Relaxed structures: F-43m ScPtSb(110) on P-43m Cu3TaSe4(110)

3 cells of ScPtSb(110) on 2 of Cu3TaSe4(110), with [1-1-2] along [1-10]; the film is strained by +2.4% and +2.4% in the plane and −1.7% along its normal. The learned potential PET-MAD placed the film on the substrate, for up to three pairs of terminations. DFT then relaxed up to 6 Å on each side of the interface, with the rest of the substrate held and the rest of the film rigid, and the same atoms of each slab alone.

The interface (30 Cu, 30 Pt, 30 Sb, 30 Sc, 40 Se and 10 Ta atoms), relaxed in r2SCAN+rVV10:
170
Lattice="0 7.947 0 -11.2388 0 0 0 0 56" pbc="T T F"
Se -6.952 4.203 7.553
Se -1.333 4.203 7.553
Cu -8.183 6.09 8.05
Cu -2.563 6.09 8.05
Se -9.832 2.013 9.502
Se -4.212 2.013 9.502
Ta -8.425 3.965 9.518
Ta -2.805 3.965 9.518
Cu -11.23 3.996 9.571
Cu -5.61 3.996 9.571
Se -9.85 6.023 9.665
Se -4.231 6.023 9.665
Se -7.018 0.001 11.543
Se -1.399 0.001 11.543
Cu -8.491 1.962 11.523
Cu -2.872 1.962 11.523
Se -7.035 3.929 11.534
Se -1.415 3.929 11.534
Cu -8.383 5.931 11.591
Cu -2.764 5.931 11.591
Ta -8.429 0 13.538
Cu -5.619 0 13.538
Ta -2.81 0 13.538
Cu 0 0 13.538
Se -9.842 1.998 13.538
Se -4.222 1.998 13.538
Se -9.842 5.949 13.538
Se -4.222 5.949 13.538
Se -7.017 0 15.535
Se -1.397 0 15.535
Cu -8.429 1.987 15.524
Cu -2.81 1.987 15.524
Se -7.017 3.973 15.514
Se -1.397 3.973 15.514
Cu -8.429 5.96 15.524
Cu -2.81 5.96 15.524
Se -9.842 1.976 17.511
Se -4.222 1.976 17.511
Ta -8.429 3.973 17.511
Cu -5.619 3.973 17.511
Ta -2.81 3.973 17.511
Cu 0 3.973 17.511
Se -9.842 5.971 17.511
Se -4.222 5.971 17.511
Se -7.017 0 19.487
Se -1.397 0 19.487
Cu -8.429 1.987 19.498
Cu -2.81 1.987 19.498
Se -7.017 3.973 19.509
Se -1.397 3.973 19.509
Cu -8.429 5.96 19.498
Cu -2.81 5.96 19.498
Ta -8.429 0 21.485
Cu -5.619 0 21.485
Ta -2.81 0 21.485
Cu 0 0 21.485
Se -9.842 1.998 21.485
Se -4.222 1.998 21.485
Se -9.842 5.949 21.485
Se -4.222 5.949 21.485
Cu -8.22 2.152 23.206
Se -6.997 0.128 23.441
Cu -2.826 2.009 23.481
Cu -2.736 5.846 23.491
Cu -8.534 6.127 23.538
Se -1.421 7.926 23.494
Se -1.341 3.862 23.729
Se -7.414 4.116 24.151
Se -4.376 1.815 25.271
Se -10.2 6.383 25.257
Se -4.304 5.834 25.352
Cu -10.988 4.138 25.542
Ta -2.965 3.821 25.645
Cu -5.943 3.558 25.881
Cu -3.133 7.879 26.229
Ta -8.329 5.157 26.372
Se -6.896 7.299 26.476
Se -9.462 2.662 26.709
Cu -0.545 7.426 26.847
Se -1.459 5.123 27.216
Sc -4.005 6.07 28.34
Sc -7.851 0.836 28.408
Sb -2.12 0.833 28.41
Sb -5.802 3.435 28.419
Pt -2.993 3.45 28.504
Sc -0.054 3.35 28.553
Pt -6.816 5.937 28.647
Pt -10.579 0.7 28.748
Sb -9.556 6.086 28.731
Sc -3.98 2.059 30.637
Pt -3.053 7.342 30.623
Pt -6.772 2.025 30.665
Sb -2.099 4.7 30.739
Sc -0.272 7.31 30.746
Sb -5.829 7.362 30.676
Sb -9.552 2.073 30.793
Sc -7.697 4.644 30.773
Pt -10.543 4.657 30.807
Pt -10.533 0.705 32.937
Sc -7.704 0.697 32.896
Sb -2.107 0.731 32.887
Sc -0.258 3.332 32.95
Sb -5.821 3.373 32.903
Pt -3.055 3.36 32.908
Sb -9.565 6.04 32.944
Pt -6.758 6.021 32.923
Sc -3.977 6.017 32.881
Pt -6.783 2.035 35.11
Sc -3.982 2.025 35.109
Sb -9.576 2.057 35.108
Pt -10.529 4.684 35.11
Sc -7.728 4.674 35.109
Sb -2.083 4.706 35.108
Pt -3.037 7.333 35.11
Sc -0.235 7.323 35.109
Sb -5.83 7.355 35.108
Pt -10.529 0.71 37.313
Sc -7.728 0.7 37.312
Sb -2.083 0.732 37.312
Sc -0.235 3.349 37.312
Sb -5.83 3.381 37.312
Pt -3.037 3.359 37.313
Sb -9.576 6.03 37.312
Pt -6.783 6.008 37.313
Sc -3.982 5.998 37.312
Pt -6.783 2.035 39.516
Sc -3.982 2.025 39.515
Sb -9.576 2.057 39.514
Pt -10.529 4.684 39.516
Sc -7.728 4.674 39.515
Sb -2.083 4.706 39.514
Pt -3.037 7.333 39.516
Sc -0.235 7.323 39.515
Sb -5.83 7.355 39.514
Pt -10.529 0.71 41.719
Sc -7.728 0.7 41.718
Sb -2.083 0.732 41.718
Sc -0.235 3.349 41.718
Sb -5.83 3.381 41.718
Pt -3.037 3.359 41.719
Sb -9.576 6.03 41.718
Pt -6.783 6.008 41.719
Sc -3.982 5.998 41.718
Pt -6.783 2.035 43.922
Sc -3.982 2.025 43.921
Sb -9.576 2.057 43.921
Pt -10.529 4.684 43.922
Sc -7.728 4.674 43.921
Sb -2.083 4.706 43.921
Pt -3.037 7.333 43.922
Sc -0.235 7.323 43.921
Sb -5.83 7.355 43.921
Pt -10.544 0.695 46.123
Sc -7.746 0.675 46.138
Sb -2.076 0.746 46.11
Pt -3.052 3.344 46.123
Sc -0.253 3.324 46.138
Sb -5.822 3.395 46.11
Sb -9.569 6.044 46.11
Pt -6.798 5.993 46.123
Sc -3.999 5.973 46.138
Pt -6.826 1.972 48.128
Pt -10.572 4.621 48.128
Pt -3.08 7.27 48.128
Sc -4.047 1.931 48.194
Sc -7.793 4.58 48.194
Sc -0.3 7.229 48.194
Sb -9.616 2.001 48.485
Sb -2.123 4.65 48.485
Sb -5.869 7.299 48.485

The strained slab of F-43m ScPtSb(110) alone (30 Pt, 30 Sb and 30 Sc atoms), relaxed in r2SCAN+rVV10:
90
Lattice="0 7.947 0 -11.2388 0 0 0 0 33.6" pbc="T T F"
Sb -2.139 0.661 6.757
Sb -5.885 3.31 6.757
Sb -9.631 5.959 6.757
Sc -7.79 0.617 7.022
Sc -0.298 3.266 7.022
Sc -4.044 5.915 7.022
Pt -10.546 0.691 7.122
Pt -3.053 3.34 7.122
Pt -6.8 5.989 7.122
Pt -6.818 1.997 9.124
Sc -3.998 2.006 9.076
Sb -9.563 2.085 9.119
Pt -10.564 4.646 9.124
Sc -7.744 4.655 9.076
Sb -2.07 4.734 9.119
Pt -3.071 7.295 9.124
Sc -0.252 7.304 9.076
Sb -5.816 7.383 9.119
Pt -10.528 0.72 11.301
Sc -7.739 0.69 11.307
Sb -2.087 0.736 11.288
Sc -0.246 3.339 11.307
Sb -5.833 3.385 11.288
Pt -3.036 3.369 11.301
Sb -9.579 6.034 11.288
Pt -6.782 6.018 11.301
Sc -3.993 5.988 11.307
Pt -6.782 2.046 13.492
Sc -3.981 2.035 13.491
Sb -9.575 2.068 13.49
Pt -10.528 4.695 13.492
Sc -7.727 4.684 13.491
Sb -2.082 4.717 13.49
Pt -3.035 7.344 13.492
Sc -0.234 7.334 13.491
Sb -5.829 7.366 13.49
Pt -10.528 0.721 15.695
Sc -7.727 0.711 15.694
Sb -2.082 0.743 15.693
Sb -5.829 3.392 15.693
Pt -3.035 3.37 15.695
Sc -0.234 3.36 15.694
Sb -9.575 6.041 15.693
Pt -6.782 6.019 15.695
Sc -3.981 6.009 15.694
Pt -6.782 2.046 17.898
Sc -3.981 2.035 17.897
Sb -9.575 2.068 17.896
Pt -10.528 4.695 17.898
Sc -7.727 4.684 17.897
Sb -2.082 4.717 17.896
Pt -3.035 7.344 17.898
Sc -0.234 7.334 17.897
Sb -5.829 7.366 17.896
Pt -10.528 0.721 20.101
Sc -7.727 0.711 20.1
Sb -2.082 0.743 20.099
Sb -5.829 3.392 20.099
Pt -3.035 3.37 20.101
Sc -0.234 3.36 20.1
Sb -9.575 6.041 20.099
Pt -6.782 6.019 20.101
Sc -3.981 6.009 20.1
Pt -6.782 2.046 22.304
Sc -3.981 2.035 22.303
Sb -9.575 2.068 22.302
Pt -10.528 4.695 22.304
Sc -7.727 4.684 22.303
Sb -2.082 4.717 22.302
Pt -3.035 7.344 22.304
Sc -0.234 7.334 22.303
Sb -5.829 7.366 22.302
Pt -10.543 0.706 24.504
Sc -7.745 0.686 24.52
Sb -2.075 0.757 24.491
Sc -0.252 3.335 24.52
Sb -5.821 3.406 24.491
Pt -3.051 3.355 24.504
Pt -6.797 6.004 24.504
Sc -3.998 5.984 24.52
Sb -9.568 6.055 24.491
Pt -6.825 1.983 26.509
Pt -10.571 4.632 26.509
Pt -3.079 7.281 26.509
Sc -4.046 1.942 26.575
Sc -7.792 4.591 26.575
Sc -0.299 7.24 26.575
Sb -9.615 2.012 26.866
Sb -2.122 4.661 26.866
Sb -5.868 7.31 26.866
